Relaxed structures from a DFT study of Ru on Hf's site in a stack of amorphous HfO2 between Ru(0001) electrodes

They can include metastable forms and reference structures, such as a clean host or a free molecule. Learned potentials proposed many of the starting structures, and made any amorphous part.

A periodic cell (Hf42O86Ru76), relaxed in r2SCAN:
204
Lattice="9.7515 0 0 0.3751 9.7442 0 0.8912 0.2495 27.3937" pbc="T T T"
Ru 9.479 0.28 0.035
Ru 7.575 2.226 0.043
Ru 3.01 3.431 0.006
Ru 5.76 4.115 0.01
Ru 9.089 7.339 0.01
Ru 1.949 8.082 0.003
Ru 2.321 0.913 0.063
Ru 0.426 2.776 0.124
Ru 8.319 4.748 0.053
Ru 6.454 1.094 2.034
Ru 4.59 3.048 2.038
Ru 2.717 5.022 1.992
Ru 5.324 5.662 2.009
Ru 7.953 6.287 2.029
Ru 0.839 6.929 2.026
Ru 3.477 7.591 2.007
Ru 6.098 8.242 1.998
Ru 3.845 0.436 2.054
Ru 9.082 1.735 2.121
Ru 1.963 2.39 2.147
Ru 7.212 3.678 2.121
Ru 9.849 4.355 2.111
Ru 8.706 8.877 2.051
Ru 1.598 9.541 2.063
Ru 9.461 0.212 4.204
Ru 2.36 0.855 4.211
Ru 4.964 1.518 4.2
Ru 7.575 2.158 4.218
Ru 0.451 2.829 4.213
Ru 3.105 3.521 4.182
Ru 5.7 4.146 4.18
Ru 8.348 4.784 4.206
Ru 1.248 5.446 4.191
Ru 3.843 6.073 4.195
Ru 6.461 6.722 4.184
Ru 9.107 7.374 4.196
Ru 1.973 8.017 4.187
Ru 4.599 8.671 4.194
Ru 7.214 9.316 4.167
Ru 9.077 1.72 6.34
Ru 1.961 2.391 6.267
Ru 7.18 3.674 6.328
Ru 9.844 4.366 6.325
Ru 7.978 6.265 6.32
Ru 6.095 8.216 6.303
Ru 8.732 8.873 6.348
Ru 3.824 0.411 6.389
Ru 6.447 1.079 6.351
Ru 4.597 3.029 6.368
Ru 2.73 4.997 6.375
Ru 5.344 5.632 6.375
Ru 0.855 6.943 6.381
Ru 3.492 7.581 6.355
Ru 1.582 9.547 6.352
Ru 0.507 2.848 8.297
Ru 2.191 0.941 8.432
Ru 7.499 2.16 8.399
Ru 3.094 3.424 8.353
Ru 5.701 4.086 8.393
Ru 8.356 4.636 8.378
Ru 1.229 5.435 8.449
Ru 6.539 6.749 8.415
Ru 9.06 7.338 8.399
Ru 2.039 8.091 8.406
Ru 7.208 9.345 8.354
Ru 9.464 0.175 8.489
Ru 5.034 1.569 8.484
Ru 3.844 6.03 8.543
Ru 4.657 8.516 8.46
O 1.638 2.411 10.015
Ru 3.506 0.109 10.204
O 6.741 0.363 10.155
O 7.68 7.127 10.238
O 8.741 3.572 10.298
O 1.243 5.313 10.585
O 9.28 0.289 10.783
O 3.71 5.9 10.833
Hf 8.89 5.564 11.002
Hf 2.075 7.289 10.996
Hf 5.673 6.437 11.136
Hf 2.854 3.802 11.227
Hf 9.711 2.16 11.309
O 3.929 2.058 11.533
Hf 8.062 8.847 11.501
O 6.979 5.008 11.601
O 9.856 7.434 11.61
O 5.944 8.278 11.813
O 2.873 9.066 11.752
O 1.266 3.312 12.327
O 9.167 5.007 12.95
O 3.584 4.13 13.064
O 5.348 6.103 13.143
O 2.16 7.015 13.087
O 7.96 7.216 13.159
O 9.203 1.896 13.322
O 7.626 9.67 13.339
Hf 4.447 2.24 13.551
O 6.209 3.15 13.684
Hf 7.179 4.856 13.727
Hf 9.956 6.754 13.769
Hf 2.836 9.275 13.819
O 4.507 0.184 13.899
O 2.295 1.581 13.883
Hf 6.113 8.058 13.907
Hf 3.554 5.848 14.27
Hf 0.925 3.009 14.382
O 10.455 8.855 14.397
O 1.479 5.107 14.627
O 4.157 7.788 14.569
Hf 8.409 0.701 14.79
O 6.78 6.252 15.18
O 8.604 3.992 15.257
O 4.342 4.733 15.605
O 4.384 1.974 15.68
O 9.533 6.723 15.77
O 6.388 8.738 15.896
O 2.714 9.561 15.894
O 9.928 1.634 15.95
O 7.314 1.641 16.176
O 1.957 3.268 16.273
Hf 4.718 9.801 16.343
O 2.497 6.944 16.359
O 8.819 9.036 16.45
Hf 1.091 8.47 16.536
Hf 1.273 5.268 16.729
Hf 7.576 7.154 16.759
Hf 4.025 3.42 17.01
Hf 7.956 3.47 17.053
O 5.457 6.59 17.718
Hf 1.026 2.037 17.802
O 5.953 3.657 17.778
Hf 7.471 0.378 17.923
O 5.539 0.85 17.938
O 9.917 3.977 17.93
O 2.974 4.961 17.947
O 7.861 5.437 17.874
O 10.401 6.743 18.109
O 4.025 8.961 18.084
O 1.08 9.715 18.176
O 3.029 1.92 18.251
Hf 3.549 6.979 18.255
O 8.516 2.037 18.48
O 7.494 8.222 18.535
Hf 6.093 5.25 19.057
Hf 4.325 0.817 19.571
Hf 9.577 5.652 19.698
O 2.482 7.643 19.892
O 4.338 6.106 20.036
O 8.681 9.829 20.062
Hf 1.06 9.064 20.183
O 8.394 4.032 20.342
O 1.493 4.878 20.349
O 7.398 6.256 20.281
O 10.422 1.648 20.421
O 5.541 8.797 20.42
O 6.171 1.485 20.598
O 9.547 7.523 20.584
O 5.638 4.137 20.712
Hf 7.494 8.241 20.678
O 3.197 9.773 20.746
Hf 8.357 2.077 20.772
O 3.603 2.524 20.853
Hf 3.195 4.618 21.243
Hf 4.017 7.808 21.345
Hf 2.029 1.481 22.039
Hf 7.082 5.083 21.997
Hf 5.324 2.471 22.172
O 5.861 6.842 22.213
O 1.281 9.318 22.221
O 2.915 6.302 22.387
O 7.316 3.071 22.453
O 8.931 5.671 22.55
O 8.882 1.319 22.726
O 1.996 3.478 22.693
O 7.703 8.603 22.767
O 3.993 1.175 22.957
O 4.67 4.246 22.955
O 4.088 8.364 23.364
Hf 9.455 9.142 23.533
O 1.738 1.3 24.149
O 6.94 5.328 24.112
Hf 6.158 7.472 24.124
O 10.357 7.443 24.163
Hf 7.985 2.237 24.33
Hf 2.637 6.937 24.273
O 5.983 2.368 24.413
Hf 9.119 5.807 24.479
O 9.35 3.684 24.556
Hf 3.563 0.263 24.706
Hf 1.65 3.274 24.671
Hf 5.287 4.283 24.903
O 4.572 6.301 25.049
O 1.642 5.343 25.068
O 8.475 0.44 25.16
O 7.89 7.342 25.236
O 3.551 3.393 25.344
O 5.682 9.105 25.267
O 2.651 8.608 25.402
Ru 2.024 5.627 27.314
Ru 4.715 6.31 27.284
Ru 7.43 6.974 27.295
Ru 5.504 8.972 27.337
Ru 8.162 9.636 27.32
Ru 5.879 1.827 27.365

A periodic cell (Hf43O86Ru75), relaxed in r2SCAN:
204
Lattice="9.7515 0 0 0.3751 9.7442 0 0.8912 0.2495 27.3937" pbc="T T T"
Ru 2.117 0.918 0.029
Ru 7.369 2.227 0.033
Ru 5.561 4.109 0.016
Ru 8.116 4.731 0.028
Ru 0.225 2.776 0.079
Ru 3.62 0.428 2.028
Ru 6.241 1.082 2.022
Ru 4.366 3.038 2.02
Ru 2.499 5.011 1.962
Ru 5.104 5.656 1.998
Ru 7.739 6.278 2.014
Ru 0.63 6.927 1.978
Ru 3.252 7.584 1.981
Ru 5.879 8.238 1.989
Ru 8.49 8.883 2.027
Ru 1.365 9.532 2.031
Ru 8.869 1.725 2.093
Ru 1.741 2.391 2.101
Ru 6.996 3.673 2.104
Ru 9.631 4.349 2.076
Ru 9.235 0.206 4.189
Ru 2.118 0.855 4.184
Ru 4.733 1.506 4.164
Ru 7.358 2.139 4.184
Ru 9.975 2.832 4.187
Ru 2.856 3.505 4.171
Ru 5.462 4.138 4.158
Ru 8.131 4.779 4.17
Ru 1.012 5.435 4.165
Ru 3.594 6.071 4.162
Ru 6.225 6.727 4.156
Ru 8.888 7.379 4.162
Ru 1.75 8.012 4.176
Ru 4.353 8.664 4.171
Ru 6.99 9.303 4.166
Ru 7.729 6.285 6.24
Ru 3.585 0.421 6.339
Ru 6.218 1.064 6.312
Ru 8.857 1.724 6.322
Ru 1.708 2.38 6.28
Ru 4.331 3.026 6.28
Ru 6.961 3.662 6.26
Ru 9.621 4.347 6.317
Ru 5.094 5.624 6.289
Ru 0.619 6.926 6.318
Ru 5.84 8.249 6.288
Ru 8.478 8.878 6.331
Ru 1.347 9.518 6.328
Ru 2.486 4.961 6.376
Ru 3.219 7.568 6.359
Ru 7.302 2.159 8.338
Ru 5.486 4.063 8.332
Ru 8 4.78 8.256
Ru 6.238 6.689 8.282
Ru 9.196 0.22 8.432
Ru 2.08 0.897 8.382
Ru 4.792 1.505 8.364
Ru 9.887 2.852 8.367
Ru 2.845 3.383 8.384
Ru 8.814 7.316 8.37
Ru 1.695 8.032 8.368
Ru 6.922 9.315 8.36
Ru 1.038 5.465 8.453
Ru 3.647 6.001 8.451
Ru 4.336 8.612 8.5
O 2.36 2.001 10.255
O 8.499 6.936 10.341
O 9.371 3.078 10.388
O 8.989 0.466 10.553
O 4.228 8.305 10.639
O 1.302 5.564 10.66
O 3.804 5.87 10.706
Hf 9.032 5.017 10.905
Hf 5.778 6.483 10.878
Hf 2.321 7.437 11.037
Hf 3.84 0.622 11.057
Hf 2.977 3.995 11.224
Hf 0.631 1.654 11.446
Hf 8.538 8.666 11.428
O 7.039 5.096 11.619
O 4.363 2.496 11.71
O 6.592 8.111 11.693
O 2.358 9.709 11.826
O 10.18 7.795 12.076
O 1.409 3.387 12.316
O 4.535 0.147 12.947
O 9.271 5.208 12.895
O 3.752 4.522 12.977
O 2.633 7.213 13.126
O 9.647 1.62 13.337
O 7.953 9.573 13.275
O 5.65 6.35 13.493
O 6.497 3.196 13.707
Hf 6.286 8.336 13.736
Hf 4.604 2.734 13.789
Hf 7.39 4.96 13.796
O 2.604 1.723 13.929
Hf 10.167 6.772 13.905
Hf 2.926 9.431 13.929
O 8.074 7.107 14.165
Hf 1.081 3.045 14.399
Hf 3.814 6.067 14.413
O 0.944 8.778 14.533
O 1.686 5.165 14.588
O 4.436 8.229 14.737
Hf 8.631 0.647 14.832
O 9.012 3.831 15.084
O 4.385 4.282 15.297
O 4.629 1.649 15.65
O 7.084 5.28 15.785
O 6.593 8.665 15.817
O 10.119 1.585 15.979
O 9.81 6.639 15.99
O 2.826 9.636 15.975
O 7.501 1.661 16.145
O 2.836 6.875 16.193
O 2.119 3.225 16.271
O 9.041 9.033 16.428
Hf 4.827 9.523 16.505
Hf 7.726 7.071 16.605
Hf 1.291 8.428 16.641
Hf 1.563 5.217 16.694
Hf 8.043 3.632 16.861
Hf 4.211 3.201 16.987
O 5.496 6.626 17.684
Hf 1.099 2.053 17.819
O 6.063 3.636 17.753
O 10.054 4.055 17.847
Hf 7.659 0.391 17.891
O 3.302 4.857 17.85
O 5.68 0.708 17.984
O 8.073 5.486 18.042
O 1.295 6.795 18.121
O 3.16 1.872 18.249
O 4 8.874 18.2
O 1.155 9.741 18.222
Hf 3.52 6.888 18.412
O 7.722 8.164 18.41
O 8.595 2.142 18.456
Hf 6.171 5.279 18.998
Hf 4.442 0.816 19.629
Hf 9.641 5.613 19.638
O 8.764 9.859 20.012
O 4.427 6.076 20.084
O 2.583 7.649 20.084
O 1.631 4.886 20.218
Hf 1.164 9.076 20.213
O 7.433 6.272 20.308
O 0.756 1.664 20.412
O 5.645 8.763 20.391
O 8.65 4.064 20.452
O 9.643 7.51 20.451
O 6.233 1.464 20.637
O 5.847 4.111 20.645
Hf 7.609 8.256 20.612
Hf 8.432 2.117 20.753
O 3.32 9.812 20.8
O 3.691 2.568 20.858
Hf 3.223 4.636 21.274
Hf 4.135 7.825 21.418
Hf 2.098 1.526 22.039
Hf 7.109 5.126 22.01
Hf 5.399 2.503 22.182
O 1.331 9.353 22.227
O 5.885 6.862 22.272
O 2.965 6.313 22.427
O 7.381 3.109 22.456
O 8.947 5.745 22.576
O 8.929 1.357 22.705
O 2.028 3.525 22.678
O 7.799 8.618 22.703
O 4.79 4.305 22.9
O 4.04 1.232 22.986
O 4.128 8.4 23.399
Hf 9.502 9.197 23.529
O 1.759 1.35 24.127
O 6.964 5.384 24.146
O 10.363 7.485 24.148
Hf 6.16 7.492 24.174
Hf 8.024 2.28 24.316
Hf 2.63 6.968 24.288
O 6.017 2.407 24.397
O 9.356 3.738 24.539
Hf 9.13 5.861 24.493
Hf 3.566 0.309 24.717
Hf 1.645 3.311 24.674
Hf 5.317 4.314 24.901
O 4.56 6.322 25.046
O 1.594 5.385 25.061
O 8.557 0.501 25.171
O 3.544 3.496 25.274
O 7.902 7.409 25.29
O 5.686 9.156 25.287
O 2.618 8.665 25.365
Ru 5.659 1.816 27.344
Ru 1.827 5.625 27.277
Ru 4.529 6.322 27.262
Ru 7.223 6.964 27.304
Ru 5.319 8.956 27.331
Ru 7.943 9.616 27.329
Ru 10.143 0.513 27.372
Ru 3.715 3.677 27.354
Ru 9.759 7.588 27.375
Ru 2.65 8.336 27.357
